Relaxed point defects in Zn2As2Mg7Te6 (P-4m2)

Each is one defect in a periodic cell, named by the atoms that it adds and removes. Nearby atoms may have rearranged, and its site needn't be the most stable one. Unless it was free, the lattice is the bulk crystal's, which may come from another functional.

One Te vacancy (As16Mg56Te47Zn16), relaxed in r2SCAN+rVV10:
135
Lattice="8.7264 8.7264 0 -8.7264 8.7264 0 0 0 26.3471" pbc="T T T"
As 0 2.182 1.349
As -4.363 6.545 1.283
As 4.363 6.545 1.283
As -4.358 10.908 1.342
As 4.358 10.908 1.342
As 0 6.565 1.389
As 0 10.908 1.394
As 0 15.251 1.389
Mg -2.176 2.182 2.965
Mg 2.176 2.182 2.965
Mg -6.508 6.532 2.973
Mg 6.508 6.532 2.973
Mg -2.219 6.558 2.973
Mg 2.219 6.558 2.973
Mg -2.202 10.908 2.996
Mg 2.202 10.908 2.996
Te -2.187 4.367 4.658
Te 2.187 4.367 4.658
Te -6.539 8.723 4.658
Te -2.186 8.725 4.68
Te 2.186 8.725 4.68
Te 6.539 8.723 4.658
Te -2.186 13.091 4.68
Te 2.186 13.091 4.68
Mg -4.355 4.361 6.382
Mg 0 4.365 6.363
Mg 4.355 4.361 6.382
Mg -4.371 8.729 6.382
Mg 0 8.725 6.383
Mg 4.371 8.729 6.382
Mg 0 13.091 6.383
Mg 0 17.451 6.363
Te 0 2.182 8.077
Te -4.363 6.545 8.085
Te 0 6.539 8.084
Te 4.363 6.545 8.085
Te -4.365 10.908 8.091
Te 0 10.908 8.092
Te 4.365 10.908 8.091
Te 0 15.277 8.084
Mg -2.178 2.182 9.797
Mg 2.178 2.182 9.797
Mg -6.545 6.545 9.792
Mg -2.182 6.544 9.792
Mg 2.182 6.544 9.792
Mg 6.545 6.545 9.792
Mg -2.184 10.908 9.801
Mg 2.184 10.908 9.801
Te -2.189 4.366 11.503
Te 2.189 4.366 11.503
Te -6.537 8.723 11.503
Te -2.185 8.722 11.505
Te 2.185 8.722 11.505
Te 6.537 8.723 11.503
Te -2.185 13.094 11.505
Te 2.185 13.094 11.505
Mg 0 0.002 13.201
Mg -4.366 4.379 13.224
Mg 0 4.361 13.201
Mg 4.366 4.379 13.224
Mg -4.36 8.71 13.224
Mg 0 8.716 13.206
Mg 4.36 8.71 13.224
Mg 0 13.1 13.206
Te 0 2.182 14.901
Te 0 6.535 14.917
Te -4.37 10.908 14.909
Te 0 10.908 14.896
Te 4.37 10.908 14.909
Te 0 15.281 14.917
Te -4.363 6.545 14.963
Te 4.363 6.545 14.963
Mg -2.178 2.182 16.617
Mg 2.178 2.182 16.617
Mg -2.178 10.908 16.599
Mg 2.178 10.908 16.599
Mg -2.156 6.498 16.655
Mg 2.156 6.498 16.655
Mg -6.57 6.591 16.655
Mg 6.57 6.591 16.655
Te -2.194 8.723 18.303
Te 2.194 8.723 18.303
Te -2.194 13.093 18.303
Te 2.194 13.093 18.303
Te -2.086 4.313 18.377
Te 2.086 4.313 18.377
Te -6.641 8.777 18.377
Te 6.641 8.777 18.377
Mg -4.33 4.334 19.975
Mg 4.33 4.334 19.975
Mg 0 8.649 19.987
Mg -4.397 8.755 19.975
Mg 4.397 8.755 19.975
Mg 0 13.167 19.987
Mg 0 0.429 20.243
Mg 0 3.934 20.243
Te 0 6.377 21.62
Te -4.363 6.545 21.636
Te 4.363 6.545 21.636
Te 0 10.908 21.633
Te 0 15.439 21.62
Te -4.546 10.908 21.715
Te 4.546 10.908 21.715
Mg -1.766 2.182 23.135
Mg 1.766 2.182 23.135
Mg -2.175 6.546 23.295
Mg 2.175 6.546 23.295
Mg -2.239 10.908 23.283
Mg 2.239 10.908 23.283
Mg -2.175 15.27 23.295
Mg 2.175 15.27 23.295
As -2.14 4.328 24.856
As 2.14 4.328 24.856
As -2.174 8.728 24.899
As 2.174 8.728 24.899
As -6.587 8.762 24.856
As 6.587 8.762 24.856
As -2.174 13.088 24.899
As 2.174 13.088 24.899
Zn 0 4.365 26.309
Zn -2.125 6.515 26.283
Zn 2.125 6.515 26.283
Zn -4.364 8.749 26.254
Zn 0 8.738 26.332
Zn 4.364 8.749 26.254
Zn -6.526 10.908 26.259
Zn -2.154 10.908 26.316
Zn 2.154 10.908 26.316
Zn 6.526 10.908 26.259
Zn -4.364 13.067 26.254
Zn 0 13.078 26.332
Zn 4.364 13.067 26.254
Zn -2.125 15.301 26.283
Zn 2.125 15.301 26.283
Zn 0 17.451 26.309
